Relaxed structures: P63mc CdS(11-20) on P-3m1 MgCl2(0001)

3 cells of CdS(11-20) on 13 of MgCl2(0001), with [1-10-1] along [5-4-10]; the film is strained by +4.5% and −3.4% in the plane and −0.5% along its normal. The learned potential PET-MAD placed the film on the substrate, for up to three pairs of terminations. DFT then relaxed up to 6 Å on each side of the interface, with the rest of the substrate held and the rest of the film rigid, and the same atoms of each slab alone.

The interface (54 Cd, 104 Cl, 52 Mg and 54 S atoms), relaxed in r2SCAN+rVV10:
264
Lattice="-1.8074 9.3914 0 -14.459 -6.261 0 0 0 53.76" pbc="T T F"
Cl -12.655 -5.221 6.848
Cl -14.463 -2.091 6.848
Cl -10.848 -2.091 6.848
Cl -7.233 -2.091 6.848
Cl -12.655 1.04 6.848
Cl -9.041 1.04 6.848
Cl -5.426 1.04 6.848
Cl -1.811 1.04 6.848
Cl -10.848 4.17 6.848
Cl -7.233 4.17 6.848
Cl -3.618 4.17 6.848
Cl -5.426 7.301 6.848
Cl -1.811 7.301 6.848
Mg -12.658 -3.135 8.226
Mg -9.043 -3.135 8.226
Mg -14.466 -0.005 8.226
Mg -10.851 -0.005 8.226
Mg -7.236 -0.005 8.226
Mg -3.621 -0.005 8.226
Mg -12.658 3.126 8.226
Mg -9.043 3.126 8.226
Mg -5.429 3.126 8.226
Mg -1.814 3.126 8.226
Mg -7.236 6.256 8.226
Mg -3.621 6.256 8.226
Mg -1.814 9.387 8.226
Cl -14.464 -4.178 9.591
Cl -10.849 -4.179 9.591
Cl -12.657 -1.048 9.591
Cl -9.042 -1.048 9.591
Cl -5.427 -1.048 9.591
Cl -14.464 2.082 9.591
Cl -10.849 2.082 9.591
Cl -7.234 2.082 9.591
Cl -3.62 2.082 9.591
Cl -9.042 5.213 9.591
Cl -5.427 5.213 9.591
Cl -1.812 5.213 9.591
Cl -3.62 8.343 9.591
Cl -12.652 -5.218 12.684
Cl -14.459 -2.087 12.684
Cl -10.844 -2.087 12.684
Cl -7.23 -2.087 12.684
Cl -12.652 1.043 12.684
Cl -9.037 1.044 12.684
Cl -5.422 1.043 12.684
Cl -1.807 1.044 12.684
Cl -10.844 4.174 12.684
Cl -7.23 4.174 12.684
Cl -3.615 4.174 12.684
Cl -5.422 7.304 12.684
Cl -1.807 7.304 12.684
Mg -12.652 -3.131 14.05
Mg -9.037 -3.131 14.05
Mg -14.459 0 14.05
Mg -10.844 0 14.05
Mg -7.23 0 14.05
Mg -3.615 0 14.05
Mg 0 0 14.05
Mg -12.652 3.131 14.05
Mg -9.037 3.131 14.05
Mg -5.422 3.131 14.05
Mg -1.807 3.131 14.05
Mg -7.23 6.261 14.05
Mg -3.615 6.261 14.05
Cl -14.459 -4.174 15.416
Cl -10.844 -4.174 15.416
Cl -12.652 -1.044 15.416
Cl -9.037 -1.044 15.416
Cl -5.422 -1.044 15.416
Cl -14.459 2.087 15.416
Cl -10.844 2.087 15.416
Cl -7.23 2.087 15.416
Cl -3.615 2.087 15.416
Cl -9.037 5.218 15.416
Cl -5.422 5.217 15.416
Cl -1.807 5.218 15.416
Cl -3.615 8.348 15.416
Cl -12.652 -5.218 18.529
Cl -14.459 -2.087 18.529
Cl -10.844 -2.087 18.529
Cl -7.23 -2.087 18.529
Cl -12.652 1.043 18.529
Cl -9.037 1.044 18.529
Cl -5.422 1.043 18.529
Cl -1.807 1.044 18.529
Cl -10.844 4.174 18.529
Cl -7.23 4.174 18.529
Cl -3.615 4.174 18.529
Cl -5.422 7.304 18.529
Cl -1.807 7.304 18.529
Mg -12.652 -3.131 19.895
Mg -9.037 -3.131 19.895
Mg -14.459 0 19.895
Mg -10.844 0 19.895
Mg -7.23 0 19.895
Mg -3.615 0 19.895
Mg 0 0 19.895
Mg -12.652 3.131 19.895
Mg -9.037 3.131 19.895
Mg -5.422 3.131 19.895
Mg -1.807 3.131 19.895
Mg -7.23 6.261 19.895
Mg -3.615 6.261 19.895
Cl -14.459 -4.174 21.261
Cl -10.844 -4.174 21.261
Cl -12.652 -1.044 21.261
Cl -9.037 -1.044 21.261
Cl -5.422 -1.044 21.261
Cl -14.459 2.087 21.261
Cl -10.844 2.087 21.261
Cl -7.23 2.087 21.261
Cl -3.615 2.087 21.261
Cl -9.037 5.218 21.261
Cl -5.422 5.217 21.261
Cl -1.807 5.218 21.261
Cl -3.615 8.348 21.261
Cl -12.66 -5.207 24.298
Cl -10.853 -2.103 24.349
Cl -12.674 1.015 24.298
Cl -1.835 1.036 24.333
Cl -9.036 1.059 24.304
Cl -10.837 4.203 24.334
Cl -1.829 7.28 24.34
Cl -14.473 -2.09 24.358
Cl -7.233 -2.106 24.352
Cl -5.421 1.059 24.354
Cl -7.231 4.182 24.376
Cl -3.628 4.168 24.372
Cl -5.435 7.299 24.369
Mg -12.662 3.13 25.641
Mg -12.662 -3.142 25.719
Mg -9.045 -3.128 25.748
Mg -14.469 -0.008 25.719
Mg -10.854 0.009 25.665
Mg -7.236 0.006 25.678
Mg -3.627 -0.004 25.732
Mg -9.05 3.13 25.713
Mg -1.82 3.119 25.729
Mg -3.623 6.254 25.739
Mg -1.814 9.381 25.668
Mg -5.431 3.127 25.762
Mg -7.242 6.267 25.754
Cl -14.469 -4.216 27.047
Cl -9.043 -1.004 27.045
Cl -14.442 2.094 27.019
Cl -10.887 2.086 27.014
Cl -10.866 -4.193 27.091
Cl -12.644 -1.041 27.096
Cl -5.453 -1.025 27.098
Cl -7.259 2.074 27.092
Cl -3.61 2.072 27.114
Cl -9.049 5.208 27.133
Cl -5.427 5.218 27.115
Cl -1.814 5.212 27.122
Cl -3.609 8.354 27.092
S -13.944 -3.084 30.248
S -9.705 -2.148 30.215
S -15.756 2.071 30.214
S -9.689 2.09 30.246
S -5.472 3.106 30.187
S -5.518 7.319 30.215
Cd -12.843 -5.21 30.776
Cd -12.034 -1.641 30.776
Cd -1.829 -0.603 30.776
Cd -8.597 -0.038 30.778
Cd -7.806 3.567 30.777
Cd -4.378 5.218 30.772
Cd -9.184 -3.365 32.34
Cd -5.097 -2.056 32.308
Cd -15.202 0.84 32.325
Cd -4.962 1.878 32.313
Cd -11.111 2.124 32.313
Cd -0.882 3.177 32.329
S -6.658 -0.048 32.381
S -12.74 0.152 32.389
S -2.503 1.196 32.393
S -12.701 4.116 32.375
S -2.45 5.182 32.386
S -8.524 5.356 32.39
S -13.856 -3.166 34.424
S -9.751 -1.958 34.41
S -9.642 2.05 34.422
S -15.78 2.217 34.414
S -5.533 3.256 34.406
S -5.429 7.268 34.416
Cd -12.343 -5.214 34.471
Cd -12.198 -1.227 34.463
Cd -1.96 -0.187 34.464
Cd -8.123 0.006 34.468
Cd -7.978 3.985 34.467
Cd -3.913 5.224 34.473
Cd -9.183 -3.292 36.492
Cd -5.08 -2.064 36.492
S -6.615 -0.033 36.492
S -12.765 0.162 36.493
Cd -15.207 0.882 36.492
S -2.524 1.206 36.493
Cd -4.965 1.925 36.492
Cd -11.105 2.11 36.492
Cd -0.863 3.154 36.492
S -12.64 4.141 36.492
S -2.398 5.185 36.492
S -8.548 5.379 36.493
Cd -12.31 -5.194 38.556
S -13.844 -3.163 38.556
S -9.753 -1.925 38.556
Cd -12.195 -1.205 38.555
Cd -1.953 -0.162 38.555
Cd -8.093 0.023 38.556
S -9.627 2.054 38.556
S -15.778 2.249 38.556
S -5.536 3.292 38.556
Cd -7.978 4.012 38.555
Cd -3.875 5.241 38.556
S -5.41 7.272 38.556
Cd -9.183 -3.292 40.618
Cd -5.08 -2.064 40.619
S -6.615 -0.033 40.619
S -12.765 0.162 40.619
Cd -15.207 0.882 40.618
S -2.524 1.206 40.619
Cd -4.965 1.925 40.618
Cd -11.105 2.11 40.619
Cd -0.863 3.154 40.619
S -12.64 4.141 40.619
S -2.398 5.185 40.619
S -8.548 5.379 40.619
Cd -12.357 -5.219 42.624
Cd -12.198 -1.239 42.634
Cd -1.956 -0.196 42.634
Cd -8.139 -0.002 42.624
Cd -7.981 3.978 42.634
Cd -3.922 5.215 42.624
S -13.866 -3.176 42.695
S -9.759 -1.974 42.708
S -9.649 2.042 42.695
S -15.784 2.2 42.708
S -5.542 3.244 42.708
S -5.432 7.259 42.695
S -6.671 -0.059 44.706
S -12.747 0.13 44.709
S -2.505 1.174 44.709
S -12.695 4.115 44.706
S -2.453 5.159 44.706
S -8.53 5.348 44.709
Cd -9.181 -3.354 44.805
Cd -5.097 -2.058 44.817
Cd -15.206 0.82 44.805
Cd -4.964 1.863 44.805
Cd -11.121 2.116 44.817
Cd -0.88 3.159 44.817
Cd -12.852 -5.246 46.278
Cd -12.046 -1.688 46.294
Cd -1.804 -0.645 46.294
Cd -8.635 -0.028 46.278
Cd -7.829 3.529 46.294
Cd -4.417 5.189 46.278
S -13.94 -3.136 46.895
S -9.719 -2.128 46.922
S -15.744 2.046 46.922
S -9.722 2.082 46.895
S -5.502 3.089 46.922
S -5.505 7.299 46.895

The strained slab of P63mc CdS(11-20) alone (54 Cd and 54 S atoms), relaxed in r2SCAN+rVV10:
108
Lattice="-1.8074 9.3914 0 -14.459 -6.261 0 0 0 30.24" pbc="T T F"
S -13.943 -3.127 6.787
S -9.724 -2.117 6.752
S -15.748 2.057 6.753
S -9.726 2.088 6.786
S -5.506 3.1 6.752
S -5.509 7.305 6.786
Cd -12.852 -5.237 7.393
Cd -12.052 -1.676 7.379
Cd -1.811 -0.636 7.38
Cd -8.634 -0.02 7.394
Cd -7.835 3.54 7.379
Cd -4.416 5.197 7.393
Cd -9.187 -3.349 8.866
Cd -5.104 -2.058 8.863
Cd -15.211 0.826 8.866
Cd -4.97 1.869 8.865
Cd -11.129 2.117 8.863
Cd -0.887 3.16 8.863
S -6.676 -0.054 8.971
S -12.754 0.133 8.975
S -2.512 1.176 8.974
S -12.701 4.121 8.97
S -2.459 5.164 8.971
S -8.536 5.351 8.974
S -13.87 -3.179 10.98
S -9.761 -1.975 10.972
Cd -12.2 -1.246 11.041
Cd -1.959 -0.202 11.041
S -9.652 2.039 10.98
S -15.786 2.198 10.972
S -5.543 3.243 10.972
Cd -7.983 3.972 11.04
S -5.435 7.256 10.98
Cd -12.36 -5.222 11.054
Cd -8.143 -0.005 11.054
Cd -3.925 5.213 11.054
Cd -9.186 -3.302 13.057
Cd -5.084 -2.074 13.058
S -6.619 -0.042 13.058
S -12.769 0.152 13.058
Cd -15.211 0.872 13.057
S -2.527 1.196 13.058
Cd -4.969 1.915 13.057
Cd -11.109 2.1 13.058
Cd -0.867 3.144 13.058
S -12.643 4.132 13.058
S -2.401 5.175 13.058
S -8.552 5.37 13.058
Cd -12.314 -5.204 15.121
S -13.848 -3.173 15.121
S -9.757 -1.935 15.122
Cd -12.199 -1.215 15.121
Cd -1.957 -0.172 15.121
Cd -8.096 0.013 15.121
S -9.631 2.045 15.121
S -15.781 2.239 15.122
S -5.54 3.283 15.122
Cd -7.981 4.002 15.121
Cd -3.879 5.231 15.121
S -5.414 7.262 15.121
Cd -9.186 -3.302 17.184
Cd -5.084 -2.074 17.184
S -6.619 -0.042 17.184
S -12.769 0.152 17.185
Cd -15.211 0.872 17.184
S -2.527 1.196 17.185
Cd -4.969 1.915 17.184
Cd -11.109 2.1 17.184
Cd -0.867 3.144 17.184
S -12.643 4.132 17.184
S -2.401 5.175 17.184
S -8.552 5.37 17.185
Cd -12.36 -5.229 19.19
Cd -12.202 -1.249 19.2
Cd -1.96 -0.205 19.2
Cd -8.143 -0.012 19.19
Cd -7.985 3.969 19.2
Cd -3.926 5.206 19.19
S -13.87 -3.186 19.261
S -9.763 -1.984 19.274
S -9.653 2.032 19.261
S -15.788 2.19 19.274
S -5.546 3.234 19.274
S -5.436 7.249 19.261
S -6.674 -0.069 21.271
S -12.751 0.12 21.274
S -2.509 1.164 21.274
S -12.699 4.105 21.271
S -2.457 5.149 21.271
S -8.534 5.338 21.274
Cd -9.185 -3.364 21.371
Cd -5.1 -2.068 21.382
Cd -15.21 0.81 21.371
Cd -4.968 1.853 21.371
Cd -11.125 2.106 21.382
Cd -0.883 3.149 21.382
Cd -12.855 -5.255 22.844
Cd -8.638 -0.038 22.844
Cd -4.421 5.18 22.844
Cd -12.05 -1.698 22.86
Cd -1.808 -0.655 22.86
Cd -7.833 3.519 22.86
S -13.943 -3.145 23.46
S -9.723 -2.138 23.488
S -15.748 2.036 23.488
S -9.726 2.072 23.46
S -5.506 3.079 23.488
S -5.509 7.289 23.46
